Relaxed crystal structures

CdCO2I2 (P21/c), relaxed in r2SCAN+rVV10:
{"group": "P2_1/c", "cell": {"a": 10.101, "b": 4.225, "c": 7.33, "beta": 94.54}, "sites": [["Cd", "2a", 0, 0, 0], ["I", "4e", 0.1717, -0.0065, 0.3509], ["C", "2b", 0.5, 0, 0], ["O", "4e", 0.4637, 0.1845, 0.1023]]}

CdCO2I2 (P-1), relaxed in r2SCAN+rVV10:
{"group": "P-1", "cell": {"a": 10.116, "b": 4.238, "c": 7.328, "alpha": 89.84, "beta": 94.2, "gamma": 98.18}, "sites": [["Cd", "1a", 0, 0, 0], ["Cd", "1g", 0, 0.5, 0.5], ["I", "2i", 0.1717, 0.0572, 0.3505], ["I", "2i", 0.1736, 0.5601, 0.8504], ["C", "1d", 0.5, 0, 0], ["C", "1h", 0.5, 0.5, 0.5], ["O", "2i", 0.4453, 0.176, 0.0772], ["O", "2i", 0.4997, 0.3124, 0.6159]]}

(COS)(CO2)7 (P1), relaxed in r2SCAN+rVV10:
{"group": "P1", "cell": {"a": 11.54, "b": 5.557, "c": 5.496, "alpha": 88.97, "beta": 88.81, "gamma": 89.77}, "sites": [["C", "1a", 0.0155, 0.031, 0.031], ["C", "1a", 0.4933, 0.0172, -0.0007], ["C", "1a", 0.2621, 0.0172, 0.5076], ["C", "1a", 0.7259, 0.0215, 0.4846], ["C", "1a", 0.0154, 0.4859, 0.5044], ["C", "1a", 0.4908, 0.519, 0.4991], ["C", "1a", 0.2558, 0.5163, 0.0099], ["C", "1a", 0.7268, 0.5154, -0.0068], ["O", "1a", 0.0772, 0.1302, 0.1591], ["O", "1a", 0.5515, 0.1366, 0.1169], ["O", "1a", 0.4353, 0.8974, 0.8817], ["O", "1a", 0.2055, 0.8905, 0.6302], ["O", "1a", 0.3187, 0.1441, 0.3846], ["O", "1a", 0.6693, 0.9011, 0.6145], ["O", "1a", 0.7839, 0.1397, 0.3563], ["O", "1a", 0.9467, 0.5753, 0.3801], ["O", "1a", 0.0834, 0.3968, 0.6303], ["O", "1a", 0.4334, 0.6438, 0.3797], ["O", "1a", 0.5483, 0.3947, 0.6183], ["O", "1a", 0.3152, 0.399, 0.8865], ["O", "1a", 0.1964, 0.633, 0.1336], ["O", "1a", 0.781, 0.4052, 0.8539], ["O", "1a", 0.6732, 0.6282, 0.1317], ["S", "1a", 0.933, 0.8983, 0.8593]]}

(COS)(CO2)5 (Pc), relaxed in r2SCAN+rVV10:
{"group": "Pc", "cell": {"a": 18.028, "b": 5.495, "c": 5.423, "beta": 89.43}, "sites": [["C", "2a", 0, 0.7828, 0.024], ["C", "2a", 0.1627, 0.7566, 0.5226], ["C", "2a", 0.3138, 0.7508, 0.0147], ["C", "2a", 0.4644, 0.7507, 0.5086], ["C", "2a", 0.6153, 0.7497, 0.0045], ["C", "2a", 0.7685, 0.7478, 0.4982], ["O", "2a", 0.0494, 0.8328, 0.1492], ["O", "2a", 0.124, 0.6458, 0.6525], ["O", "2a", 0.2012, 0.8684, 0.3925], ["O", "2a", 0.2762, 0.6295, 0.8934], ["O", "2a", 0.3517, 0.8719, 0.1358], ["O", "2a", 0.4272, 0.6285, 0.6328], ["O", "2a", 0.5019, 0.8725, 0.3847], ["O", "2a", 0.5789, 0.6282, 0.879], ["O", "2a", 0.6519, 0.8704, 0.1297], ["O", "2a", 0.735, 0.6399, 0.6465], ["O", "2a", 0.8029, 0.8529, 0.3512], ["S", "2a", 0.9334, 0.7177, 0.8557]]}

(COS)2(CO2)9 (Pc), relaxed in r2SCAN+rVV10:
{"group": "Pc", "cell": {"a": 33.085, "b": 5.529, "c": 5.388, "beta": 91.91}, "sites": [["C", "2a", 0, 0.784, 0.024], ["C", "2a", 0.0891, 0.7575, 0.5473], ["C", "2a", 0.1717, 0.7508, 0.0606], ["C", "2a", 0.2537, 0.7506, 0.5759], ["C", "2a", 0.3357, 0.7506, 0.0942], ["C", "2a", 0.4178, 0.7506, 0.6094], ["C", "2a", 0.4998, 0.7506, 0.1278], ["C", "2a", 0.5819, 0.7506, 0.6431], ["C", "2a", 0.6642, 0.7494, 0.1616], ["C", "2a", 0.7478, 0.7441, 0.671], ["C", "2a", 0.8745, 0.7484, 0.2221], ["O", "2a", 0.027, 0.8257, 0.1597], ["O", "2a", 0.0679, 0.6494, 0.6736], ["O", "2a", 0.1103, 0.8667, 0.4209], ["O", "2a", 0.151, 0.631, 0.9335], ["O", "2a", 0.1925, 0.8704, 0.1874], ["O", "2a", 0.2331, 0.6301, 0.694], ["O", "2a", 0.2745, 0.8708, 0.4579], ["O", "2a", 0.3151, 0.63, 0.9677], ["O", "2a", 0.3565, 0.8708, 0.2206], ["O", "2a", 0.3971, 0.63, 0.7275], ["O", "2a", 0.4386, 0.8708, 0.4914], ["O", "2a", 0.4792, 0.63, 0.001], ["O", "2a", 0.5206, 0.8708, 0.2543], ["O", "2a", 0.5614, 0.6299, 0.762], ["O", "2a", 0.6025, 0.871, 0.5244], ["O", "2a", 0.644, 0.6301, 0.0306], ["O", "2a", 0.6845, 0.8679, 0.2924], ["O", "2a", 0.7285, 0.6418, 0.8134], ["O", "2a", 0.7677, 0.8439, 0.5301], ["O", "2a", 0.8994, 0.7502, 0.3784], ["S", "2a", 0.9637, 0.73, 0.8406], ["S", "2a", 0.8408, 0.7476, 0.0131]]}

(COS)(CO2)5 (P21), relaxed in r2SCAN+rVV10:
{"group": "P2_1", "cell": {"a": 18.306, "b": 5.469, "c": 5.425, "beta": 93.82}, "sites": [["C", "2a", 0.0395, 0.0286, 0.7584], ["C", "2a", 0.2026, 0.009, 0.1839], ["C", "2a", 0.1974, 0.5081, 0.6847], ["C", "2a", 0.3506, 0.0005, 0.7151], ["C", "2a", 0.351, 0.4974, 0.2166], ["C", "2a", 0.4995, -0.003, 0.2504], ["O", "2a", 0.098, 0.1101, 0.7733], ["O", "2a", 0.1615, 0.9062, 0.3006], ["O", "2a", 0.2432, 0.1145, 0.0672], ["O", "2a", 0.1647, 0.6202, 0.8213], ["O", "2a", 0.2297, 0.3948, 0.547], ["O", "2a", 0.3125, 0.8826, 0.5836], ["O", "2a", 0.3888, 0.1187, 0.8464], ["O", "2a", 0.3153, 0.6187, 0.0807], ["O", "2a", 0.3866, 0.376, 0.3526], ["O", "2a", 0.4626, 0.875, 0.3654], ["O", "2a", 0.5364, 0.1191, 0.1354], ["S", "2a", 0.9604, 0.9228, 0.7405]]}

(COS)2(CO2)9 (P-1), relaxed in r2SCAN+rVV10:
{"group": "P-1", "cell": {"a": 32.966, "b": 5.506, "c": 5.486, "alpha": 89.19, "beta": 86.17, "gamma": 85.58}, "sites": [["C", "2i", 0.0345, 0.4741, 0.2387], ["C", "2i", 0.0888, 0.1996, 0.7245], ["C", "2i", 0.17, 0.1474, 0.1288], ["C", "2i", 0.1719, 0.6606, 0.6281], ["C", "2i", 0.2528, 0.1169, 0.5966], ["C", "2i", 0.2541, 0.6106, 0.0968], ["C", "2i", 0.3355, 0.0747, 0.0651], ["C", "2i", 0.3359, 0.5755, 0.5647], ["C", "2i", 0.4178, 0.0376, 0.5325], ["C", "2i", 0.4179, 0.5373, 0.0325], ["C", "1d", 0.5, 0, 0], ["C", "1h", 0.5, 0.5, 0.5], ["O", "2i", 0.0047, 0.3742, 0.2495], ["O", "2i", 0.1178, 0.3058, 0.7253], ["O", "2i", 0.1471, 1.0393, 0.2485], ["O", "2i", 0.1926, 0.2571, 1.0091], ["O", "2i", 0.1527, 0.7865, 0.7671], ["O", "2i", 0.1908, 0.5339, 0.4882], ["O", "2i", 0.2319, 1.0078, 0.4843], ["O", "2i", 0.2737, 0.226, 0.7089], ["O", "2i", 0.2337, 0.7437, 0.9834], ["O", "2i", 0.2746, 0.4774, 0.2103], ["O", "2i", 0.3149, 0.9593, 0.1927], ["O", "2i", 0.3561, 0.1903, 0.9375], ["O", "2i", 0.3153, 0.7065, 0.6922], ["O", "2i", 0.3565, 0.4445, 0.4371], ["O", "2i", 0.3973, 0.9258, 0.4203], ["O", "2i", 0.4384, 0.1494, 0.6446], ["O", "2i", 0.3972, 0.6716, 0.9215], ["O", "2i", 0.4385, 0.403, 0.1434], ["O", "2i", 0.4794, 0.8844, 0.1275], ["O", "2i", 0.4794, 0.6306, 0.628], ["S", "2i", 0.0741, 0.611, 0.2231], ["S", "2i", 0.0502, 1.0537, 0.7254]]}

Cd2C2O3SI4 (P1), relaxed in r2SCAN:
{"group": "P1", "cell": {"a": 11.563, "b": 4.269, "c": 7.448, "alpha": 90.03, "beta": 93.11, "gamma": 88.4}, "sites": [["Cd", "1a", 0, 0, 0], ["Cd", "1a", 0.003, 0.5004, 0.4993], ["I", "1a", 0.1504, -0.0123, 0.3449], ["I", "1a", 0.8526, 1.0111, 0.6526], ["I", "1a", 0.1486, 0.4892, 0.846], ["I", "1a", 0.8519, 0.5101, 0.1552], ["C", "1a", 0.4816, 0.1984, 0.0496], ["C", "1a", 0.4729, 0.654, 0.4937], ["O", "1a", 0.4232, 0.3372, 0.1451], ["O", "1a", 0.41, 0.4917, 0.5632], ["O", "1a", 0.5365, 0.8165, 0.4255], ["S", "1a", 0.5611, 1.0143, 0.9216]]}

(COS)(CO2)8 (Cm), relaxed in r2SCAN+D3:
{"group": "Cm", "cell": {"a": 5.48, "b": 27.725, "c": 5.425, "beta": 90.12}, "sites": [["C", "2a", 0, 0, 0], ["C", "4b", 0.2037, 0.1999, 0.1395], ["C", "4b", 0.2069, 0.3004, 0.6388], ["C", "4b", 0.209, 0.4008, 0.1408], ["C", "4b", 0.2205, 0.0981, 0.6333], ["O", "2a", 0.1194, 0, 0.1765], ["O", "4b", 0.0851, 0.2233, 0.2699], ["O", "4b", 0.0899, 0.3246, 0.5102], ["O", "4b", 0.1004, 0.1189, 0.492], ["O", "4b", 0.103, 0.4255, 0.2758], ["O", "4b", 0.318, 0.3766, 0.0054], ["O", "4b", 0.3224, 0.1765, 0.0093], ["O", "4b", 0.3241, 0.2762, 0.7671], ["O", "4b", 0.3388, 0.0773, 0.7748], ["S", "2a", 0.835, 0, 0.7655]]}

(COS)3(CO2)14 (P1), relaxed in r2SCAN+rVV10:
{"group": "P1", "cell": {"a": 26.438, "b": 5.485, "c": 5.369, "alpha": 90.1, "beta": 89.88, "gamma": 84.12}, "sites": [["C", "1a", 0.5275, 0.521, 0.371], ["C", "1a", -0.0006, 0.0173, 0.0225], ["C", "1a", -0.0006, 0.4544, 0.5222], ["C", "1a", 0.112, 0.9364, 0.5245], ["C", "1a", 0.1121, 0.4235, 0.0244], ["C", "1a", 0.2165, 0.8797, 0.0187], ["C", "1a", 0.2167, 0.3777, 0.5191], ["C", "1a", 0.3207, 0.8278, 0.5171], ["C", "1a", 0.3208, 0.3303, 0.0166], ["C", "1a", 0.4264, 0.794, 0.0108], ["C", "1a", 0.4253, 0.2814, 0.5191], ["C", "1a", 0.6289, 0.1773, 0.5033], ["C", "1a", 0.627, 0.6914, -0.0059], ["C", "1a", 0.7335, 0.1201, 0.0014], ["C", "1a", 0.7333, 0.6192, 0.5019], ["C", "1a", 0.8396, 0.0607, 0.4975], ["C", "1a", 0.8398, 0.5654, 0.997], ["O", "1a", 0.5284, 0.6389, 0.55], ["O", "1a", 0.0332, 0.0471, 0.1519], ["O", "1a", 0.0332, 0.3909, 0.6513], ["O", "1a", 0.0855, 0.8416, 0.6574], ["O", "1a", 0.0856, 0.5448, 0.1573], ["O", "1a", 0.1384, 0.0324, 0.3913], ["O", "1a", 0.1385, 0.3011, 0.8913], ["O", "1a", 0.1908, 0.7724, 0.8928], ["O", "1a", 0.1908, 0.5094, 0.3935], ["O", "1a", 0.2422, -0.0131, 0.1445], ["O", "1a", 0.2426, 0.246, 0.6445], ["O", "1a", 0.2959, 0.7204, 0.6477], ["O", "1a", 0.295, 0.4606, 0.1444], ["O", "1a", 0.3456, 0.9348, 0.3869], ["O", "1a", 0.3468, 0.2005, 0.8886], ["O", "1a", 0.4046, 0.6832, 0.8693], ["O", "1a", 0.3994, 0.4035, 0.3844], ["O", "1a", 0.4484, 0.9027, 0.1523], ["O", "1a", 0.4517, 0.1622, 0.6533], ["O", "1a", 0.6028, 0.0844, 0.6397], ["O", "1a", 0.6056, 0.8221, 0.1378], ["O", "1a", 0.6546, 0.2733, 0.3666], ["O", "1a", 0.6485, 0.5593, 0.8508], ["O", "1a", 0.7082, 0.0185, 0.8687], ["O", "1a", 0.7096, 0.7487, 0.3658], ["O", "1a", 0.7591, 0.2214, 0.1337], ["O", "1a", 0.7572, 0.4901, 0.6381], ["O", "1a", 0.8159, 0.9696, 0.6475], ["O", "1a", 0.8171, 0.6808, 0.1494], ["O", "1a", 0.8638, 0.1489, 0.3489], ["O", "1a", 0.8632, 0.4522, 0.8456], ["S", "1a", 0.5263, 0.3577, 0.1334], ["S", "1a", 0.9538, 0.9794, 0.8484], ["S", "1a", 0.9538, 0.538, 0.3485]]}
